Relaxed structures from a DFT study of an O vacancy near the interface of SiO2 on the polar faces of GaN

They can include metastable forms and reference structures, such as a clean host or a free molecule. Learned potentials proposed many of the starting structures, and made any amorphous part.

A periodic cell (Ga79H6N75O72Si33), relaxed in r2SCAN:
265
Lattice="11.4786 0 0 -0.4415 11.4701 0 0.483 -0.349 25.1699" pbc="T T T"
N 2.295 8.86 0.393
N 8.473 7.247 0.509
N 4.585 11.128 0.617
N 9.406 4.22 0.696
N 6.267 4.915 0.739
N 3.256 5.805 0.722
N 0.133 6.522 0.729
N 5.422 8.018 0.743
N 1.903 0.502 0.837
N 1.032 3.509 0.835
N 10.718 9.611 0.825
N 7.727 10.383 0.832
N 10.324 1.222 0.895
N 7.209 1.948 0.878
N 4.136 2.758 0.97
Ga 4.075 9.359 1.217
Ga 8.033 5.468 1.26
Ga 1.89 7.092 1.274
Ga 10.265 7.778 1.258
Ga 7.203 8.578 1.331
Ga 1.041 10.126 1.312
Ga 6.76 0.139 1.374
Ga 3.73 0.919 1.362
Ga 8.987 2.466 1.425
Ga 2.791 4.048 1.402
Ga 11.142 4.777 1.358
Ga 5.024 6.221 1.425
Ga 0.573 1.742 1.495
Ga 5.906 3.22 1.516
Ga 9.456 10.926 1.486
N 10.258 7.804 3.247
N 4.093 9.338 3.224
N 6.759 0.144 3.337
N 3.686 0.917 3.334
N 2.777 4.008 3.349
N 11.159 4.75 3.316
N 8.071 5.521 3.254
N 1.906 7.074 3.257
N 7.2 8.563 3.286
N 1.032 10.097 3.271
N 0.591 1.705 3.414
N 8.96 2.463 3.379
N 5.883 3.215 3.433
N 5.001 6.272 3.351
N 9.424 10.873 3.411
Ga 0.127 6.548 3.905
Ga 8.515 7.285 3.939
Ga 5.422 8.075 3.928
Ga 2.354 8.84 3.936
Ga 10.749 9.568 3.943
Ga 1.919 0.403 3.963
Ga 10.296 1.197 4.02
Ga 7.2 1.921 4.005
Ga 4.093 2.711 3.993
Ga 1.014 3.502 3.989
Ga 9.387 4.264 3.959
Ga 6.335 5.014 3.993
Ga 3.221 5.792 3.955
Ga 7.644 10.34 3.971
Ga 4.551 11.101 3.957
N 1.901 0.396 5.917
N 7.183 1.928 5.943
N 4.085 2.71 5.947
N 1.007 3.478 5.924
N 9.38 4.258 5.912
N 6.316 5.014 5.937
N 3.234 5.777 5.901
N 0.133 6.537 5.878
N 8.513 7.29 5.904
N 5.433 8.066 5.901
N 2.355 8.844 5.897
N 10.755 9.573 5.898
N 7.643 10.338 5.927
N 4.553 11.104 5.923
N 10.294 1.179 5.967
Ga 8.947 2.466 6.538
Ga 11.156 4.745 6.53
Ga 1.912 7.052 6.508
Ga 10.278 7.805 6.537
Ga 9.422 10.834 6.545
Ga 6.763 0.141 6.569
Ga 3.659 0.908 6.552
Ga 0.602 1.688 6.564
Ga 5.866 3.227 6.558
Ga 2.759 4.007 6.558
Ga 8.065 5.522 6.597
Ga 4.992 6.285 6.572
Ga 7.196 8.561 6.572
Ga 4.119 9.325 6.575
Ga 1.022 10.096 6.577
N 1.934 7.05 8.437
N 6.771 0.142 8.526
N 3.65 0.906 8.505
N 0.614 1.673 8.524
N 8.928 2.457 8.467
N 5.851 3.231 8.506
N 2.726 4.015 8.499
N 11.148 4.72 8.476
N 4.996 6.277 8.538
N 10.27 7.803 8.492
N 7.204 8.561 8.54
N 4.133 9.319 8.549
N 9.441 10.816 8.496
N 8.041 5.512 8.561
N 1.022 10.097 8.555
Ga 10.275 1.177 9.019
Ga 0.165 6.525 9.006
Ga 7.171 1.95 9.134
Ga 4.057 2.731 9.066
Ga 9.38 4.222 9.134
Ga 2.341 8.799 9.146
Ga 4.551 11.135 9.126
Ga 1.915 0.401 9.229
Ga 0.983 3.465 9.187
Ga 6.27 4.987 9.242
Ga 3.221 5.777 9.18
Ga 8.519 7.287 9.201
Ga 5.466 8.03 9.21
Ga 10.753 9.547 9.209
Ga 7.681 10.345 9.171
N 10.24 1.183 10.898
N 0.227 6.52 10.873
N 3.992 2.758 10.951
N 7.13 1.952 11.085
N 9.362 4.201 11.073
N 3.231 5.766 11.103
N 2.379 8.797 11.095
N 7.745 10.365 11.12
N 4.539 11.15 11.107
N 0.907 3.431 11.211
N 8.515 7.266 11.18
N 5.488 8.048 11.233
N 10.795 9.485 11.248
N 1.934 0.404 11.293
N 6.218 4.954 11.257
Ga 4.134 9.341 11.485
Ga 11.11 4.841 11.611
Ga 6.802 0.156 11.706
Ga 3.755 1.045 11.746
Ga 0.441 1.575 11.702
Ga 8.926 2.412 11.673
Ga 5.725 3.115 11.726
Ga 10.353 7.595 11.674
Ga 9.542 10.904 11.684
Ga 2.725 3.999 11.794
Ga 8.021 5.445 11.77
Ga 1.899 6.998 11.79
Ga 7.276 8.614 11.887
Ga 1.098 10.029 11.921
Ga 4.916 6.264 11.969
O 10.632 6.027 13.069
O 10.949 0.306 13.195
O 4.885 2.008 13.202
H 2.743 3.937 13.317
H 1.685 6.921 13.298
O 8.925 1.969 13.433
O 6.192 11.278 13.442
O 8.178 5.286 13.56
O 7.41 8.917 13.683
O 1.457 9.735 13.666
O 4.792 6.358 13.797
Si 9.598 5.559 14.249
Si 9.811 0.906 14.258
Si 7.065 10.332 14.404
Si 4.948 2.379 14.809
O 8.483 11.103 14.759
O 6.043 3.598 14.876
O 3.144 8.042 14.936
O 10.121 4.227 14.976
Si 2.368 9.461 14.951
O 3.532 10.607 14.966
Si 3.919 6.636 15.131
O 3.487 2.86 15.303
O 2.809 5.442 15.318
O 9.607 6.804 15.285
O 10.565 1.654 15.476
O 0.962 3.474 15.683
O 6.09 10.201 15.707
O 5.413 1.158 15.753
Si 10.874 3.179 15.944
Si 2.483 3.975 15.916
O 7.35 5.805 16.032
Si 4.725 11.035 15.985
Si 6.763 4.276 16.166
O 1.505 9.541 16.302
Si 8.496 6.912 16.442
O 4.763 6.735 16.555
O 7.893 3.258 16.702
O 8.156 8.488 16.66
O 10.464 9.852 16.85
O 5.612 4.393 17.307
O 10.333 3.314 17.485
O 2.645 4.034 17.499
Si 0.456 9.552 17.502
Si 8.987 9.621 17.487
O 4.229 10.729 17.495
O 8.067 10.939 17.685
Si 5.244 5.878 17.87
O 9.089 6.437 17.871
Si 8.799 3.164 18.053
O 0.464 8.11 18.268
O 0.885 10.739 18.539
O 6.573 6.381 18.704
O 8.533 1.782 18.831
Si 2.712 4.791 18.904
O 4.034 5.741 18.93
Si 4.846 -0.248 19.029
Si 7.973 0.277 19.001
O 9.349 9.166 19.007
O 8.338 4.325 19.097
O 1.404 5.721 19.134
Si 8.114 5.934 19.069
O 6.384 0.217 19.174
O 3.953 1.091 19.246
Si 0.955 7.224 19.537
O 2.823 3.579 19.947
O 3.987 9.989 20.033
Si 1.176 -0.224 20.08
O 2.276 7.94 20.13
Si 3.125 2.034 20.283
O 8.12 11.041 20.345
O 1.67 1.291 20.363
Si 9.409 10.074 20.357
O 8.59 6.588 20.461
O 10.663 11.083 20.479
O 11.227 7.087 20.637
Si 2.825 9.243 20.911
O 1.605 10.293 21.047
Si 9.767 7.335 21.293
O 9.48 8.92 21.47
O 4.036 2.177 21.606
O 5.28 0.009 22.411
O 3.139 8.696 22.43
Si 4.864 1.507 22.807
O 9.656 6.754 22.827
O 6.084 2.309 23.518
O 4.919 4.568 23.47
O 2.507 5.69 23.484
O 5.491 8.827 23.491
O 9.836 2.282 23.591
O 8.418 4.454 23.638
O 11.169 4.628 23.577
O 0.857 7.866 23.606
O 1.122 1.228 23.729
O 6.979 6.541 23.679
O 7.717 -0.306 23.774
O 8.259 8.646 23.8
Si 2.191 8.743 23.762
O 1.795 10.31 23.794
Ga 5.546 10.599 23.8
O 9.878 10.684 23.797
Ga 6.622 4.086 23.931
Ga 0.767 6.048 23.931
Si 8.519 7.066 23.94
O 3.694 1.204 23.957
Si 9.854 3.817 24.04
Ga 10.86 0.911 24.093
Si 3.978 5.691 24.1
Si 5.627 7.402 24.152
Si 8.424 10.172 24.227
Si 2.352 0.37 24.253
H 7.647 1.582 25.021
H 1.495 3.082 24.983
H 11.145 9.34 24.974
H 4.688 2.426 25.125

A periodic cell (Ga79H6N75O72Si33, charge +1, net moment 1 μB), relaxed in r2SCAN:
265
Lattice="11.4786 0 0 -0.4415 11.4701 0 0.483 -0.349 25.1699" pbc="T T T"
H 4.237 2.65 0.002
N 2.33 8.791 0.379
N 8.558 7.165 0.479
N 5.555 8.016 0.602
N 9.464 4.182 0.735
N 6.306 4.936 0.688
N 3.215 5.703 0.683
N 0.139 6.511 0.744
N 4.567 11.104 0.655
N 1.927 0.477 0.806
N 10.337 1.183 0.84
N 10.731 9.591 0.813
N 7.716 10.384 0.807
N 7.229 1.937 0.858
N 1.043 3.464 0.86
N 4.163 2.69 1.008
Ga 4.113 9.305 1.141
Ga 8.081 5.427 1.337
Ga 5.01 6.247 1.297
Ga 1.91 7.059 1.261
Ga 10.309 7.767 1.308
Ga 7.3 8.551 1.331
Ga 1.077 10.082 1.285
Ga 6.736 0.124 1.379
Ga 3.734 0.854 1.429
Ga 9.014 2.416 1.434
Ga 11.199 4.762 1.404
Ga 0.582 1.69 1.481
Ga 5.932 3.216 1.48
Ga 2.803 3.967 1.457
Ga 9.459 10.898 1.453
N 5.013 6.258 3.249
N 1.929 7.039 3.24
N 4.128 9.291 3.175
N 1.057 10.068 3.249
N 6.775 0.126 3.333
N 11.185 4.727 3.339
N 8.094 5.492 3.274
N 10.282 7.779 3.266
N 7.242 8.532 3.267
N 3.697 0.884 3.369
N 0.604 1.671 3.398
N 8.983 2.434 3.372
N 5.908 3.205 3.398
N 2.801 3.97 3.375
N 9.442 10.848 3.38
Ga 3.25 5.771 3.94
Ga 0.159 6.526 3.927
Ga 5.447 8.043 3.901
Ga 2.385 8.81 3.915
Ga 10.773 9.554 3.942
Ga 1.926 0.369 3.976
Ga 10.314 1.162 4.024
Ga 7.215 1.905 4.003
Ga 4.127 2.679 4.007
Ga 1.033 3.461 4.007
Ga 9.414 4.228 3.98
Ga 6.331 5.003 3.975
Ga 8.543 7.263 3.964
Ga 7.666 10.323 3.965
Ga 4.572 11.054 3.95
N 1.913 0.373 5.919
N 7.198 1.913 5.934
N 4.11 2.688 5.948
N 1.023 3.452 5.931
N 9.397 4.236 5.918
N 6.327 4.999 5.915
N 3.259 5.757 5.883
N 0.154 6.516 5.885
N 8.532 7.268 5.909
N 5.455 8.04 5.873
N 2.376 8.821 5.877
N 10.773 9.555 5.891
N 7.662 10.317 5.915
N 4.571 11.076 5.911
N 10.309 1.157 5.963
Ga 3.677 0.883 6.549
Ga 8.962 2.442 6.546
Ga 11.175 4.724 6.543
Ga 1.936 7.032 6.507
Ga 10.299 7.788 6.545
Ga 6.778 0.122 6.563
Ga 0.616 1.664 6.578
Ga 5.885 3.213 6.562
Ga 2.779 3.988 6.558
Ga 8.076 5.499 6.601
Ga 5.01 6.268 6.574
Ga 7.21 8.542 6.571
Ga 4.139 9.298 6.565
Ga 1.042 10.071 6.577
Ga 9.439 10.813 6.55
N 1.949 7.031 8.432
N 6.785 0.127 8.517
N 3.663 0.89 8.498
N 0.626 1.658 8.53
N 8.942 2.441 8.47
N 5.866 3.22 8.505
N 2.74 4 8.496
N 11.16 4.704 8.482
N 5.011 6.262 8.533
N 10.285 7.786 8.492
N 7.217 8.546 8.533
N 4.15 9.3 8.535
N 1.037 10.078 8.55
N 9.454 10.801 8.495
N 8.051 5.495 8.56
Ga 10.288 1.161 9.028
Ga 0.181 6.51 9.014
Ga 7.182 1.935 9.136
Ga 4.07 2.715 9.066
Ga 9.392 4.208 9.144
Ga 2.359 8.781 9.141
Ga 4.564 11.118 9.119
Ga 1.929 0.384 9.228
Ga 0.998 3.451 9.195
Ga 3.237 5.761 9.184
Ga 8.532 7.272 9.202
Ga 5.48 8.015 9.211
Ga 10.766 9.531 9.212
Ga 7.693 10.33 9.171
Ga 6.281 4.975 9.252
N 10.249 1.173 10.905
N 4.001 2.746 10.948
N 0.237 6.509 10.881
N 7.137 1.942 11.083
N 9.369 4.193 11.083
N 3.244 5.755 11.104
N 2.392 8.784 11.085
N 7.754 10.355 11.117
N 4.547 11.14 11.096
N 0.916 3.423 11.218
N 8.524 7.256 11.177
N 5.499 8.038 11.23
N 10.801 9.474 11.242
N 1.942 0.393 11.288
N 6.223 4.947 11.268
Ga 4.145 9.332 11.484
Ga 11.117 4.834 11.626
Ga 6.81 0.145 11.701
Ga 3.764 1.033 11.743
Ga 0.452 1.565 11.702
Ga 8.932 2.401 11.678
Ga 5.732 3.105 11.73
Ga 10.361 7.585 11.681
Ga 9.549 10.892 11.692
Ga 2.737 3.99 11.796
Ga 8.027 5.439 11.78
Ga 1.912 6.988 11.794
Ga 7.285 8.604 11.886
Ga 1.106 10.016 11.902
Ga 4.919 6.263 11.984
O 10.628 6.036 13.081
O 10.931 0.284 13.209
O 4.892 2.011 13.207
H 2.764 3.934 13.32
H 1.711 6.912 13.303
O 8.914 1.96 13.437
O 6.173 11.254 13.432
O 8.169 5.309 13.574
O 1.465 9.705 13.638
O 7.424 8.911 13.681
O 4.762 6.425 13.81
Si 9.795 0.897 14.268
Si 9.591 5.572 14.264
Si 7.052 10.32 14.4
Si 4.945 2.377 14.816
O 8.452 11.109 14.779
O 6.026 3.606 14.903
O 10.112 4.232 14.981
O 3.079 8.041 15.041
Si 2.337 9.474 14.955
O 3.517 10.603 14.958
Si 3.9 6.651 15.162
O 3.48 2.845 15.316
O 2.816 5.431 15.328
O 9.596 6.806 15.316
O 10.549 1.655 15.482
O 5.414 1.149 15.75
O 0.955 3.47 15.68
O 6.066 10.176 15.694
Si 10.866 3.179 15.942
Si 2.476 3.965 15.916
Si 4.713 11.027 15.971
O 7.34 5.802 16.069
Si 6.748 4.275 16.195
O 1.419 9.661 16.262
Si 8.478 6.917 16.466
O 4.759 6.73 16.584
O 7.883 3.259 16.725
O 8.1 8.486 16.676
O 10.353 9.922 16.82
O 5.607 4.39 17.348
Si 0.351 9.598 17.437
O 10.333 3.321 17.488
O 2.627 4.031 17.505
Si 8.896 9.653 17.484
O 4.219 10.735 17.492
O 7.939 10.943 17.7
Si 5.235 5.877 17.902
O 9.069 6.47 17.91
Si 8.803 3.172 18.064
O 0.349 8.111 18.115
O 0.761 10.73 18.541
O 8.539 1.79 18.846
O 6.561 6.37 18.765
Si 2.664 4.833 18.884
Si 4.776 -0.15 18.993
Si 7.89 0.322 19.004
O 4.009 5.743 18.951
O 9.289 9.213 19.009
O 3.838 1.176 19.121
O 8.352 4.331 19.121
O 1.365 5.785 19.079
Si 8.112 5.936 19.103
O 6.297 0.357 19.189
Si 0.914 7.306 19.4
O 2.242 8.091 19.88
O 2.708 3.636 19.965
Si 1.062 -0.212 20.068
O 3.924 10.161 20.093
Si 2.994 2.065 20.182
O 1.555 1.315 20.294
Si 9.305 10.114 20.362
O 7.999 11.057 20.354
O 8.622 6.56 20.518
O 10.555 11.124 20.508
O 11.235 7.243 20.567
Si 2.738 9.294 20.831
O 1.502 10.321 21.044
Si 9.788 7.415 21.259
O 3.933 2.088 21.508
O 9.354 8.955 21.481
O 3.038 8.586 22.27
O 9.863 6.875 22.832
Si 4.239 2.491 23.012
O 5.78 2.895 23.366
O 5.036 5.612 23.53
O 2.452 6.162 23.538
O 7.181 6.484 23.523
O 5.277 8.8 23.458
O 9.875 2.32 23.589
O 3.275 3.657 23.65
O 11.33 4.614 23.622
O 1.127 1.075 23.667
O 8.699 4.731 23.741
O 0.753 8.03 23.651
Si 2.249 8.65 23.705
Ga 5.271 10.701 23.732
O 9.681 10.682 23.704
O 7.507 -0.26 23.776
O 7.86 8.658 23.837
O 2.064 10.264 23.773
O 3.766 1.148 23.852
Ga 6.485 4.53 23.931
Ga 0.664 6.215 23.95
Si 8.778 6.428 23.925
Ga 10.844 0.845 24.048
Si 6.396 7.872 24.042
Si 10.043 3.805 24.125
Si 3.597 5.206 24.069
Si 2.411 0.312 24.221
Si 8.236 10.212 24.197
H 7.692 1.555 25.003
H 1.549 3.083 25.007
H 11.184 9.237 24.956

A periodic cell (Ga79H6N75O72Si33, charge +1, net moment 1 μB), relaxed in r2SCAN:
265
Lattice="11.4786 0 0 -0.4415 11.4701 0 0.483 -0.349 25.1699" pbc="T T T"
N 2.348 8.837 0.409
N 8.519 7.12 0.472
N 5.561 8.059 0.642
N 4.583 11.139 0.602
N 9.426 4.167 0.736
N 6.28 4.904 0.71
N 3.27 5.802 0.678
N 0.162 6.477 0.724
N 1.896 0.476 0.808
N 1.045 3.483 0.826
N 10.737 9.563 0.795
N 10.326 1.184 0.863
N 7.215 1.937 0.886
N 7.75 10.362 0.854
N 4.132 2.737 0.952
Ga 10.304 7.729 1.248
Ga 4.12 9.34 1.166
Ga 5.046 6.268 1.322
Ga 1.91 7.091 1.282
Ga 1.067 10.095 1.293
Ga 6.76 0.123 1.388
Ga 3.712 0.9 1.367
Ga 2.799 4.034 1.407
Ga 11.177 4.747 1.396
Ga 8.055 5.407 1.354
Ga 7.325 8.533 1.369
Ga 0.578 1.714 1.474
Ga 8.998 2.407 1.459
Ga 5.897 3.198 1.507
Ga 9.491 10.891 1.484
N 1.923 7.057 3.247
N 10.278 7.776 3.231
N 4.128 9.315 3.18
N 6.773 0.126 3.336
N 3.695 0.899 3.326
N 2.794 3.997 3.341
N 11.173 4.729 3.331
N 8.084 5.49 3.286
N 5.022 6.275 3.267
N 7.246 8.535 3.293
N 1.049 10.077 3.253
N 0.602 1.688 3.392
N 8.975 2.435 3.391
N 5.893 3.205 3.414
N 9.45 10.851 3.401
Ga 3.25 5.785 3.936
Ga 0.15 6.531 3.917
Ga 5.447 8.06 3.916
Ga 2.382 8.829 3.919
Ga 10.773 9.544 3.943
Ga 4.563 11.079 3.95
Ga 1.926 0.384 3.961
Ga 10.319 1.171 4.032
Ga 7.206 1.908 4.013
Ga 4.104 2.693 3.994
Ga 1.034 3.478 3.996
Ga 9.408 4.23 3.988
Ga 6.324 5.007 3.989
Ga 8.55 7.261 3.968
Ga 7.668 10.329 3.976
N 1.911 0.385 5.907
N 7.192 1.921 5.94
N 4.098 2.7 5.937
N 1.021 3.465 5.921
N 9.393 4.244 5.923
N 6.322 5.008 5.924
N 3.255 5.77 5.879
N 0.15 6.525 5.877
N 8.532 7.275 5.911
N 5.451 8.055 5.881
N 2.374 8.835 5.877
N 10.77 9.558 5.891
N 7.659 10.328 5.921
N 4.565 11.092 5.908
N 10.309 1.166 5.968
Ga 3.67 0.896 6.549
Ga 8.958 2.45 6.549
Ga 11.173 4.733 6.541
Ga 1.931 7.044 6.503
Ga 10.297 7.794 6.549
Ga 6.773 0.131 6.569
Ga 0.617 1.677 6.574
Ga 5.875 3.22 6.561
Ga 2.773 4.002 6.556
Ga 8.073 5.508 6.605
Ga 5.005 6.28 6.576
Ga 7.21 8.551 6.575
Ga 4.134 9.314 6.569
Ga 1.038 10.084 6.575
Ga 9.439 10.82 6.553
N 1.945 7.046 8.428
N 6.78 0.138 8.52
N 3.658 0.902 8.496
N 0.624 1.671 8.525
N 8.937 2.453 8.47
N 5.86 3.23 8.501
N 2.735 4.014 8.492
N 11.158 4.715 8.479
N 5.006 6.275 8.533
N 10.282 7.798 8.494
N 7.214 8.557 8.533
N 4.145 9.315 8.536
N 1.034 10.092 8.548
N 9.452 10.811 8.496
N 8.048 5.507 8.562
Ga 10.286 1.173 9.026
Ga 0.178 6.521 9.012
Ga 7.177 1.947 9.136
Ga 4.064 2.728 9.063
Ga 9.389 4.219 9.143
Ga 2.354 8.796 9.144
Ga 4.559 11.132 9.124
Ga 1.925 0.397 9.232
Ga 0.993 3.462 9.195
Ga 6.276 4.986 9.249
Ga 3.231 5.775 9.181
Ga 8.529 7.285 9.204
Ga 5.476 8.03 9.212
Ga 10.764 9.543 9.215
Ga 7.69 10.342 9.173
N 10.245 1.186 10.901
N 3.996 2.76 10.943
N 0.235 6.522 10.877
N 7.133 1.957 11.08
N 9.366 4.208 11.082
N 3.237 5.77 11.101
N 2.388 8.801 11.09
N 7.751 10.369 11.118
N 4.544 11.155 11.1
N 0.911 3.435 11.217
N 8.52 7.272 11.175
N 5.496 8.054 11.226
N 10.799 9.488 11.244
N 1.939 0.408 11.287
N 6.22 4.96 11.259
Ga 4.142 9.347 11.488
Ga 11.114 4.848 11.624
Ga 6.808 0.16 11.703
Ga 3.76 1.05 11.745
Ga 0.445 1.577 11.71
Ga 8.928 2.415 11.674
Ga 5.727 3.12 11.727
Ga 10.358 7.598 11.682
Ga 9.547 10.908 11.691
Ga 2.732 4.003 11.793
Ga 8.023 5.454 11.775
Ga 1.907 7.002 11.793
Ga 7.281 8.618 11.889
Ga 1.103 10.033 11.912
Ga 4.917 6.276 11.973
O 10.623 6.057 13.072
O 10.943 0.314 13.201
O 4.886 2.035 13.2
H 2.761 3.944 13.315
H 1.696 6.933 13.3
O 8.913 1.972 13.432
O 6.181 11.277 13.434
O 8.163 5.336 13.568
O 7.412 8.925 13.684
O 1.446 9.747 13.656
O 4.771 6.433 13.794
Si 9.8 0.916 14.263
Si 9.587 5.591 14.256
Si 7.057 10.339 14.403
Si 4.943 2.414 14.807
O 8.469 11.115 14.763
O 6.024 3.643 14.878
O 3.526 10.637 14.943
O 10.107 4.242 14.954
O 3.095 8.072 14.987
Si 2.347 9.505 14.954
Si 3.896 6.676 15.135
O 3.481 2.882 15.313
O 2.803 5.464 15.295
O 9.605 6.819 15.313
O 10.548 1.673 15.479
O 5.423 1.188 15.734
O 0.95 3.493 15.652
O 6.074 10.215 15.701
Si 10.863 3.202 15.928
Si 2.466 4.002 15.898
Si 4.718 11.068 15.961
O 7.335 5.84 16.053
Si 6.741 4.312 16.174
O 1.468 9.659 16.291
Si 8.482 6.944 16.458
O 4.745 6.762 16.558
O 7.875 3.294 16.704
O 8.136 8.52 16.665
O 10.412 9.929 16.84
O 5.59 4.422 17.318
O 10.324 3.358 17.47
O 2.596 4.09 17.484
Si 0.405 9.619 17.474
Si 8.946 9.669 17.487
O 4.207 10.796 17.474
O 8.003 10.97 17.689
Si 5.214 5.907 17.877
O 9.06 6.491 17.904
Si 8.794 3.204 18.043
O 0.406 8.149 18.185
O 0.812 10.766 18.565
O 6.54 6.402 18.73
O 8.541 1.821 18.825
Si 2.656 4.855 18.882
O 3.991 5.784 18.926
Si 4.81 -0.162 18.998
Si 7.931 0.338 18.991
O 9.321 9.225 19.014
O 8.328 4.355 19.101
O 1.353 5.793 19.122
Si 8.082 5.96 19.083
O 6.34 0.33 19.163
O 3.887 1.158 19.23
Si 0.902 7.306 19.476
O 2.737 3.644 19.931
O 2.216 8.049 20.048
O 3.97 10.071 20.004
Si 1.121 -0.182 20.097
Si 3.033 2.097 20.246
O 1.583 1.351 20.337
O 8.066 11.101 20.345
Si 9.344 10.123 20.369
O 8.556 6.586 20.502
O 11.176 7.221 20.59
O 10.623 11.09 20.551
Si 2.803 9.314 20.855
O 1.609 10.387 21.064
Si 9.725 7.406 21.271
O 9.333 8.962 21.491
O 3.928 2.248 21.589
O 3.174 8.716 22.334
O 5.332 0.142 22.371
Si 4.777 1.592 22.764
O 9.729 6.84 22.827
O 4.969 4.998 23.346
O 5.929 2.506 23.49
O 2.311 5.015 23.537
O 5.354 8.884 23.488
O 9.735 2.257 23.63
O 11.111 4.602 23.557
O 7.033 6.495 23.575
O 1.045 7.707 23.555
O 1.062 1.098 23.674
O 8.525 4.66 23.738
Si 2.325 8.659 23.731
O 7.67 -0.248 23.841
O 1.849 10.217 23.812
O 9.797 10.603 23.768
Ga 5.475 10.701 23.79
O 3.644 1.186 23.917
Ga 0.791 5.94 23.938
Si 8.65 6.38 23.913
O 7.916 8.642 23.874
Ga 6.473 4.218 23.968
Si 3.693 5.62 24.049
Ga 10.801 0.843 24.067
Si 9.905 3.756 24.126
Si 6.435 7.93 24.102
Si 2.327 0.3 24.22
Si 8.343 10.172 24.256
H 11.161 9.297 24.946
H 7.684 1.557 25.031
H 1.531 3.111 24.972
H 4.677 2.385 25.108
